Relaxed point defects in Bi2S3 (Pnma)

Each is one defect in a periodic cell, named by the atoms that it adds and removes. Nearby atoms may have rearranged, and its site needn't be the most stable one. Unless it was free, the lattice is the bulk crystal's, which may come from another functional.

One interstitial Bi atom (Bi25S36, charge +6, atomic moments summing to 0.7 μB), loosely relaxed in r2SCAN+rVV10:
61
Lattice="0 0 11.0757 11.3604 0 0 0 11.962 0" pbc="T T T"
Bi 7.732 10.412 0.064
S 1.447 3.25 0.524
Bi 7.489 6.76 0.484
S 1.323 7.062 0.614
S 1.441 11.03 0.559
Bi 6.848 1.555 1.35
S 5.071 6.864 1.462
S 5.416 11.245 1.502
Bi 0.249 1.154 1.668
S 4.754 2.927 1.651
Bi 0.126 9.05 1.831
S 8.054 4.667 2.003
Bi 0.075 5.069 2.026
S 8.103 8.786 2.124
S 9.61 11.59 2.629
S 2.356 5.052 3.401
S 2.392 9.082 3.411
S 2.302 0.936 3.498
Bi 5.814 4.865 3.485
Bi 5.776 8.987 3.598
S 10.69 3.025 4.069
S 10.711 7.073 4.146
Bi 5.21 0.886 4.163
S 10.543 10.991 4.328
S 6.916 2.771 4.829
S 7.022 7.008 4.866
S 6.956 11 4.942
Bi 1.687 3.047 5.143
Bi 1.794 7.058 5.11
Bi 1.975 10.929 5.324
Bi 9.504 5.143 5.775
Bi 9.375 0.987 5.948
Bi 9.268 8.945 6.001
S 4.225 4.986 6.114
S 4.255 9.051 6.142
S 4.027 0.851 6.486
S 0.515 5.066 6.936
S 0.397 9.1 6.934
S 0.464 1.049 6.965
Bi 5.519 6.945 7.292
Bi 5.403 3.089 7.455
Bi 5.571 10.853 7.572
S 8.929 3.123 7.679
S 8.893 6.965 7.726
S 8.815 11.024 7.781
S 3.178 2.963 8.953
Bi 0.146 3.068 8.983
S 3.224 7.003 8.967
Bi 11.308 7.093 8.958
S 3.251 10.86 8.963
Bi 11.214 11.036 9.047
S 6.14 5.031 9.451
S 6.243 8.874 9.669
S 6.272 1.091 9.827
Bi 8.164 3.444 10.142
S 10.116 5.132 10.415
S 10.02 9.038 10.429
S 10.018 1.176 10.488
Bi 3.726 0.87 10.699
Bi 3.753 4.949 10.789
Bi 3.779 8.842 10.752

S in place of one Bi atom (Bi23S37, charge +2, atomic moments summing to 0.7 μB), relaxed in r2SCAN+rVV10:
60
Lattice="0 0 11.0757 11.3604 0 0 0 11.962 0" pbc="T T T"
Bi 7.534 6.983 0.324
Bi 7.521 2.99 0.352
Bi 7.52 10.976 0.352
S 1.318 6.967 0.711
S 1.288 2.562 0.802
S 1.314 11.305 0.811
S 5.14 2.99 1.435
S 5.15 6.981 1.421
S 5.143 10.983 1.444
S 0.84 0.952 2.012
S 8.199 1.004 2.117
Bi 0.055 4.969 2.074
S 8.149 4.988 2.121
Bi 0.044 8.968 2.068
S 8.151 8.97 2.121
S 2.414 0.978 3.397
S 2.412 4.949 3.376
S 2.402 8.994 3.381
Bi 5.931 1.013 3.519
Bi 5.867 4.992 3.607
Bi 5.865 8.993 3.604
S 10.805 6.959 4.031
S 10.767 3.031 4.15
S 10.764 10.923 4.156
S 7.066 3.013 4.948
S 7.081 6.998 4.918
S 7.069 10.981 4.94
Bi 1.891 6.976 5.122
Bi 1.752 3.098 5.278
Bi 1.752 10.844 5.279
Bi 9.521 1.008 5.731
Bi 9.496 4.986 5.91
Bi 9.491 8.982 5.914
S 4.185 0.977 6.087
S 4.265 4.996 6.142
S 4.264 8.922 6.137
S 0.517 1.004 6.913
S 0.567 5.013 6.934
S 0.562 8.938 6.938
Bi 5.411 2.953 7.444
Bi 5.411 10.976 7.441
Bi 5.546 6.964 7.456
S 8.919 2.973 7.64
S 8.919 10.992 7.634
S 8.971 6.978 7.726
S 3.148 3.004 8.973
Bi 11.178 2.999 8.991
S 3.242 6.981 8.954
S 3.149 10.951 8.966
Bi 11.17 10.995 8.99
Bi 11.267 6.998 9.253
S 6.235 0.991 9.579
S 6.229 4.971 9.618
S 6.237 8.979 9.622
S 9.906 1.019 10.289
S 10.054 4.952 10.459
S 10.063 9.052 10.464
Bi 3.867 0.994 10.699
Bi 3.881 5.02 10.729
Bi 3.883 8.937 10.72
